Relaxed structures: I41/amd Sn(101) on I4/mcm Mo2B(101)

5 cells of Sn(101) on 5 of Mo2B(101), with [1-1-1] along [1-1-1]; the film is strained by +3.5% and +0.5% in the plane and −1.6% along its normal. The learned potential PET-MAD placed the film on the substrate, for up to three pairs of terminations. DFT then relaxed up to 6 Å on each side of the interface, with the rest of the substrate held and the rest of the film rigid, and the same atoms of each slab alone.

The interface (B35Mo70Sn50), relaxed in r2SCAN+rVV10:
155
Lattice="4.578 0 0 1.5913 22.0431 0 0 0 38.4" pbc="T T F"
Mo 2.286 3.886 7.127
Mo 3.52 8.294 7.127
Mo 4.754 12.703 7.127
Mo 1.41 17.112 7.127
Mo 2.644 21.52 7.127
B 2.04 1.581 7.428
B 3.274 5.99 7.428
B 4.507 10.398 7.428
B 1.163 14.807 7.428
B 2.397 19.216 7.428
Mo 4.419 2.227 7.564
Mo 1.075 6.636 7.564
Mo 2.309 11.044 7.564
Mo 3.542 15.453 7.564
Mo 4.776 19.861 7.564
Mo 3.296 0.136 8.744
Mo 4.53 4.545 8.744
Mo 1.186 8.953 8.744
Mo 2.42 13.362 8.744
Mo 3.654 17.77 8.744
B 1.059 0.849 8.949
B 2.293 5.257 8.949
B 3.527 9.666 8.949
B 4.761 14.075 8.949
B 1.417 18.483 8.949
Mo 2.13 2.866 9.377
Mo 3.364 7.274 9.377
Mo 4.598 11.683 9.377
Mo 1.254 16.091 9.377
Mo 2.488 20.5 9.377
Mo 4.38 2.125 10.546
Mo 1.036 6.533 10.546
Mo 2.27 10.942 10.546
Mo 3.504 15.35 10.546
Mo 4.737 19.759 10.546
B 0.899 4.168 10.926
B 2.132 8.577 10.926
B 3.366 12.985 10.926
B 4.6 17.394 10.926
B 5.834 21.803 10.926
Mo 1.999 0.372 11.136
Mo 3.233 4.781 11.136
Mo 4.467 9.19 11.136
Mo 1.123 13.598 11.136
Mo 2.357 18.007 11.136
Mo 2.03 2.719 12.359
Mo 3.263 7.127 12.359
Mo 4.497 11.536 12.359
Mo 1.153 15.945 12.359
Mo 2.387 20.353 12.359
B 4.319 3.276 12.648
B 0.974 7.684 12.648
B 2.208 12.093 12.648
B 3.442 16.502 12.648
B 4.676 20.91 12.648
Mo 4.238 0.921 12.938
Mo 0.894 5.33 12.938
Mo 2.128 9.739 12.938
Mo 3.362 14.147 12.938
Mo 4.595 18.556 12.938
Mo 1.927 0.319 14.166
Mo 3.172 4.73 14.175
Mo 4.402 9.133 14.19
Mo 1.062 13.548 14.185
Mo 2.282 17.953 14.185
B 3.157 2.398 14.36
B 4.393 6.814 14.373
B 1.043 11.218 14.376
B 2.271 15.627 14.382
B 3.497 20.035 14.37
Mo 0.842 2.896 14.746
Mo 2.072 7.297 14.763
Mo 3.301 11.711 14.765
Mo 4.529 16.123 14.765
Mo 5.755 20.521 14.753
Mo 4.115 0.859 15.895
Mo 0.772 5.271 15.906
Mo 2.008 9.672 15.916
Mo 3.242 14.097 15.93
Mo 4.439 18.494 15.906
B 1.783 1.33 16.331
B 3.02 5.754 16.373
B 4.254 10.156 16.374
B 5.477 14.583 16.389
B 2.088 19.001 16.366
Mo 3.064 3.403 16.505
Mo 0.945 12.238 16.533
Mo 2.16 16.655 16.544
Mo 3.367 21.058 16.509
Mo 4.291 7.814 16.55
Mo 0.759 2.85 17.732
B 0.728 0.597 17.813
B 2.002 4.962 17.751
Mo 2.003 7.305 17.813
B 3.219 9.402 17.803
Mo 3.225 11.716 17.776
B 4.472 13.833 17.822
Mo 4.446 16.137 17.839
B 5.641 18.253 17.786
Mo 5.613 20.575 17.792
Mo 2.997 1.097 18.253
Mo 4.261 5.354 18.302
Mo 0.918 9.809 18.31
Mo 2.189 14.272 18.3
Mo 3.325 18.705 18.274
Sn 0.981 12.186 19.626
Sn 3.142 21.116 19.635
Sn 4.477 7.67 19.809
Sn 2.242 16.612 19.763
Sn 3.951 3.2 20.087
Sn 1.948 5.453 20.142
Sn 3.059 10.144 20.323
Sn 5.319 18.99 20.271
Sn 4.269 14.564 20.48
Sn 1.722 1.634 20.937
Sn 2.309 20.881 22.72
Sn 4.136 7.695 22.785
Sn 3.366 12.054 22.81
Sn 2.792 16.508 22.799
Sn 4.398 3.433 23.047
Sn 2.132 5.391 23.143
Sn 5.103 18.396 23.319
Sn 1.827 9.527 23.434
Sn 1.174 13.995 23.384
Sn 3.09 0.727 23.457
Sn 1.26 2.189 25.491
Sn 0.663 6.598 25.491
Sn 4.644 11.006 25.491
Sn 4.046 15.415 25.491
Sn 3.449 19.824 25.491
Sn 3.549 4.128 26.148
Sn 2.951 8.536 26.148
Sn 2.354 12.945 26.148
Sn 1.756 17.354 26.148
Sn 5.737 21.762 26.148
Sn 2.521 1.133 28.388
Sn 1.923 5.541 28.388
Sn 1.326 9.95 28.388
Sn 5.307 14.358 28.388
Sn 4.709 18.767 28.388
Sn 4.761 3.12 28.828
Sn 4.163 7.528 28.828
Sn 3.566 11.937 28.828
Sn 2.969 16.345 28.828
Sn 2.371 20.754 28.828
Sn 3.737 0.094 31.037
Sn 3.14 4.502 31.037
Sn 2.543 8.911 31.037
Sn 1.945 13.319 31.037
Sn 1.348 17.728 31.037
Sn 1.487 2.004 31.363
Sn 0.889 6.412 31.363
Sn 4.87 10.821 31.363
Sn 4.273 15.229 31.363
Sn 3.675 19.638 31.363

The strained slab of I41/amd Sn(101) alone (Sn50), relaxed in r2SCAN+rVV10:
50
Lattice="4.578 0 0 1.5913 22.0431 0 0 0 25.6" pbc="T T F"
Sn 3.335 4.325 7.329
Sn 2.736 8.735 7.329
Sn 2.14 13.144 7.329
Sn 1.543 17.552 7.329
Sn 5.524 21.959 7.329
Sn 1.704 1.801 7.57
Sn 1.105 6.211 7.57
Sn 5.085 10.621 7.57
Sn 4.489 15.03 7.57
Sn 3.892 19.437 7.57
Sn 4.708 3.121 9.767
Sn 4.11 7.531 9.768
Sn 3.512 11.94 9.768
Sn 2.916 16.348 9.768
Sn 2.319 20.756 9.768
Sn 2.925 0.732 10.301
Sn 2.327 5.141 10.301
Sn 1.73 9.551 10.301
Sn 1.133 13.96 10.301
Sn 5.114 18.368 10.301
Sn 1.27 2.183 12.47
Sn 0.673 6.591 12.47
Sn 4.653 11 12.47
Sn 4.056 15.409 12.47
Sn 3.459 19.817 12.47
Sn 3.558 4.121 13.127
Sn 2.961 8.53 13.127
Sn 2.363 12.938 13.127
Sn 1.766 17.347 13.127
Sn 5.747 21.756 13.127
Sn 2.53 1.126 15.367
Sn 1.933 5.535 15.367
Sn 1.335 9.943 15.367
Sn 5.316 14.352 15.367
Sn 4.719 18.761 15.367
Sn 4.77 3.113 15.807
Sn 4.173 7.522 15.807
Sn 3.575 11.93 15.807
Sn 2.978 16.339 15.807
Sn 2.381 20.748 15.807
Sn 3.747 0.087 18.016
Sn 3.15 4.496 18.016
Sn 2.552 8.904 18.016
Sn 1.955 13.313 18.016
Sn 1.358 17.722 18.016
Sn 1.496 1.997 18.342
Sn 0.899 6.406 18.342
Sn 4.88 10.814 18.342
Sn 4.282 15.223 18.342
Sn 3.685 19.632 18.342
